Relaxed structures: R-3m Sb(0001) on R-3 In6WO12(11-20)

6 cells of Sb(0001) on 2 of In6WO12(11-20), with [1-210] along [0001]; the film is strained by +4.9% and −4.0% in the plane and −0.7% along its normal. The learned potential PET-MAD placed the film on the substrate, for up to three pairs of terminations. DFT then relaxed up to 6 Å on each side of the interface, with the rest of the substrate held and the rest of the film rigid, and the same atoms of each slab alone.

The interface (In48O96Sb48W8), relaxed in r2SCAN+rVV10:
200
Lattice="4.2763 7.8605 0 -8.2072 7.8605 0 0 0 48" pbc="T T F"
O -5.174 6.941 7.357
O 1.068 6.941 7.357
In -4.378 8.882 7.638
In 1.864 8.882 7.638
O -1.446 2.816 7.778
O -3.412 10.676 7.778
O -6.296 9.397 8.107
O -0.054 9.397 8.107
O -1.731 5.465 8.197
In -7.069 7.38 8.203
In -0.827 7.38 8.203
O -3.697 13.326 8.197
In -3.826 5.689 8.511
In 2.416 5.689 8.511
O -2.87 7.827 8.503
O 3.371 7.827 8.503
O 0.695 4.392 8.623
O -1.271 12.252 8.623
W -0.941 3.903 9.176
W -2.907 11.764 9.176
O -2.933 3.826 9.803
O -4.899 11.687 9.803
In -6.288 10.033 10.125
In -0.047 10.033 10.125
O -0.354 2.429 10.233
O -2.319 10.289 10.233
O -7.09 7.924 10.274
O -0.848 7.924 10.274
O -4.121 6.324 10.466
O 2.121 6.324 10.466
In -2.885 8.172 10.732
In 3.357 8.172 10.732
O -0.801 4.948 10.878
O -2.766 12.808 10.878
O -4.765 8.834 11.25
O 1.477 8.834 11.25
In -5.947 6.832 11.561
In 0.295 6.832 11.561
In -3.162 4.923 11.76
In -5.127 12.784 11.76
O -6.374 10.904 12.046
O -0.132 10.904 12.046
O -2.331 6.852 12.449
O -4.296 14.713 12.449
In -0.04 3.641 12.701
In -2.005 11.502 12.701
O -5.091 5.54 12.915
O 1.151 5.54 12.915
O -0.639 1.555 13.109
O -2.605 9.415 13.109
O -2.072 3.898 13.198
In -4.883 9.672 13.185
In 1.359 9.672 13.185
O -4.038 11.759 13.198
O -6.413 8.091 13.388
O -0.172 8.091 13.388
W 0 0 14.048
W -1.965 7.861 14.048
O -3.759 7.63 14.709
O 2.482 7.63 14.709
O 0.107 3.962 14.899
In -5.29 6.05 14.912
In 0.952 6.05 14.912
O -1.859 11.823 14.899
O -1.326 6.306 14.987
O -3.292 14.167 14.987
O -5.082 10.181 15.182
O 1.16 10.181 15.182
In -1.925 4.219 15.396
In -3.891 12.08 15.396
O 0.365 1.008 15.648
O -1.6 8.869 15.648
O -3.797 4.836 16.032
O 2.445 4.836 16.032
In 1.274 2.926 16.259
In -0.691 10.787 16.259
In -4.222 8.864 16.586
In 2.02 8.865 16.586
O -5.393 6.955 16.813
O 0.849 6.955 16.813
O -1.348 2.922 17.198
O -3.313 10.783 17.198
In -7.264 7.571 17.449
In -1.023 7.571 17.449
O -6.073 9.47 17.663
O 0.168 9.47 17.663
O -1.622 5.485 17.858
In -3.9 5.741 17.933
In 2.341 5.741 17.933
O -3.055 7.828 17.946
O 3.187 7.828 17.946
O -3.587 13.345 17.858
O 0.811 4.161 18.137
O -1.154 12.022 18.137
W -0.983 3.93 18.797
W -2.948 11.791 18.797
O -2.777 3.699 19.457
O -4.742 11.56 19.457
O -7.118 7.893 19.647
O -0.876 7.893 19.647
O -0.344 2.376 19.736
In -6.272 9.98 19.66
In -0.03 9.98 19.66
O -2.309 10.236 19.736
O -4.099 6.25 19.93
O 2.143 6.251 19.93
In -2.908 8.15 20.144
In 3.334 8.15 20.144
O -0.591 4.94 20.366
O -2.563 12.784 20.385
O -4.783 8.746 20.824
O 1.462 8.757 20.795
In 0.243 6.859 21.044
In -6.02 6.859 21.075
In -3.249 4.958 21.294
In -5.173 12.816 21.284
O -6.375 10.82 21.576
O -0.14 10.83 21.587
O -4.109 14.679 21.925
O -2.187 6.841 21.967
In -0.034 3.601 22.108
In -2.007 11.481 22.16
O 1.194 5.453 22.346
O -5.075 5.475 22.398
O -2.055 3.862 22.544
O -0.627 1.477 22.584
O -2.612 9.379 22.593
O -4.048 11.718 22.608
In -4.935 9.635 22.74
In 1.345 9.622 22.713
O -6.286 7.946 23.042
O -0.03 7.941 23.001
W -2.041 7.919 23.642
W 4.228 7.869 23.63
In 0.818 6.146 24.241
O 2.573 7.356 24.181
O -3.676 7.469 24.235
O 0.016 4.004 24.341
In -5.362 6.097 24.364
O -1.982 11.767 24.394
In -2.088 4.385 24.605
O -1.251 6.327 24.639
O -3.225 14.124 24.625
O 1.368 10.268 24.695
O -5.092 10.368 24.726
In -4.035 12.191 24.691
O 0.42 1.044 25.048
O -1.484 8.969 25.038
In -0.5 10.777 25.441
In 1.268 2.894 25.527
O -3.938 4.93 25.456
O 2.269 5.048 25.732
Sb 2.5 6.554 27.185
Sb -5.775 6.912 27.681
Sb -1.713 6.965 27.698
Sb -3.612 10.763 27.761
Sb 0.454 10.834 28.15
Sb 0.291 3 28.151
Sb -3.69 13.398 29.06
Sb 0.482 5.721 29.17
Sb 2.507 9.273 29.344
Sb -5.719 9.443 29.321
Sb -3.765 5.694 29.355
Sb -1.672 9.414 29.429
Sb -1.691 4.066 31.541
Sb -3.717 8.048 31.633
Sb -7.872 8.084 31.603
Sb 0.445 8.089 31.625
Sb -5.731 11.989 31.591
Sb -1.589 11.994 31.601
Sb 0.377 2.783 33.104
Sb -5.808 6.713 33.104
Sb -1.646 6.713 33.104
Sb 2.515 6.713 33.104
Sb -3.67 10.643 33.104
Sb 0.492 10.643 33.104
Sb -3.758 5.429 35.348
Sb 0.403 5.429 35.348
Sb -5.781 9.36 35.348
Sb -1.62 9.36 35.348
Sb 2.541 9.36 35.348
Sb -3.643 13.29 35.348
Sb -1.685 4.061 36.832
Sb -7.869 7.992 36.832
Sb -3.708 7.992 36.832
Sb 0.453 7.992 36.832
Sb -5.731 11.922 36.832
Sb -1.57 11.922 36.832
Sb 0.388 2.613 39.167
Sb -5.796 6.543 39.167
Sb -1.635 6.543 39.167
Sb 2.526 6.543 39.167
Sb -3.658 10.473 39.167
Sb 0.504 10.473 39.167
Sb -3.723 5.188 40.661
Sb 0.438 5.188 40.661
Sb -5.746 9.119 40.661
Sb -1.585 9.119 40.661
Sb 2.576 9.119 40.661
Sb -3.608 13.049 40.661

The strained slab of R-3m Sb(0001) alone (Sb48), relaxed in r2SCAN+rVV10:
48
Lattice="4.2763 7.8605 0 -8.2072 7.8605 0 0 0 25.92" pbc="T T F"
Sb 0.385 2.951 6.51
Sb -5.8 6.881 6.512
Sb -1.637 6.88 6.511
Sb 2.523 6.881 6.509
Sb -3.661 10.811 6.512
Sb 0.501 10.811 6.511
Sb -3.733 5.543 8.024
Sb 0.429 5.543 8.024
Sb -5.758 9.474 8.024
Sb -1.595 9.474 8.024
Sb 2.567 9.474 8.023
Sb -3.62 13.404 8.024
Sb -1.661 4.08 10.335
Sb -7.845 8.011 10.336
Sb -3.684 8.011 10.335
Sb 0.478 8.011 10.335
Sb -5.707 11.941 10.336
Sb -1.546 11.941 10.335
Sb 0.408 2.736 11.836
Sb -5.777 6.666 11.836
Sb -1.615 6.666 11.836
Sb 2.546 6.666 11.836
Sb -3.639 10.596 11.836
Sb 0.523 10.596 11.836
Sb -3.727 5.382 14.081
Sb 0.434 5.382 14.081
Sb -5.75 9.312 14.081
Sb -1.589 9.312 14.081
Sb 2.572 9.313 14.081
Sb -3.612 13.243 14.081
Sb -1.654 4.014 15.565
Sb -7.838 7.944 15.565
Sb -3.677 7.944 15.565
Sb 0.484 7.944 15.565
Sb -5.7 11.875 15.565
Sb -1.539 11.875 15.565
Sb 0.419 2.566 17.899
Sb -5.765 6.496 17.899
Sb -1.604 6.496 17.899
Sb 2.558 6.496 17.899
Sb -3.627 10.426 17.899
Sb 0.535 10.426 17.899
Sb -3.692 5.141 19.393
Sb 0.469 5.141 19.393
Sb -5.715 9.072 19.393
Sb -1.554 9.072 19.393
Sb 2.608 9.072 19.393
Sb -3.577 13.002 19.393
